Relaxed crystal structures

PbNb6Te8 (P-3), relaxed in r2SCAN:
{"group": "P-3", "cell": {"a": 10.783, "c": 3.672}, "sites": [["Pb", "1a", 0, 0, 0], ["Nb", "6g", 0.0997, 0.4884, 0.248], ["Te", "2d", "1/3", "2/3", 0.7491], ["Te", "6g", 0.0625, 0.7278, 0.2526]]}

Nb4SiTe4 (Pbam), relaxed in PBEsol:
{"group": "Pbam", "cell": {"a": 10.617, "b": 18.222, "c": 4.813}, "sites": [["Nb", "4g", 0.0621, 0.1209, 0], ["Nb", "4g", 0.2086, 0.9644, 0], ["Nb", "4h", 0.1035, 0.8892, 0.5], ["Nb", "4h", 0.1911, 0.0606, 0.5], ["Si", "4e", 0, 0, 0.25], ["Te", "4g", 0.1755, 0.8111, 0], ["Te", "4g", 0.1733, 0.6033, 0], ["Te", "4h", 0.1046, 0.2067, 0.5], ["Te", "4h", 0.1444, 0.4384, 0.5]]}
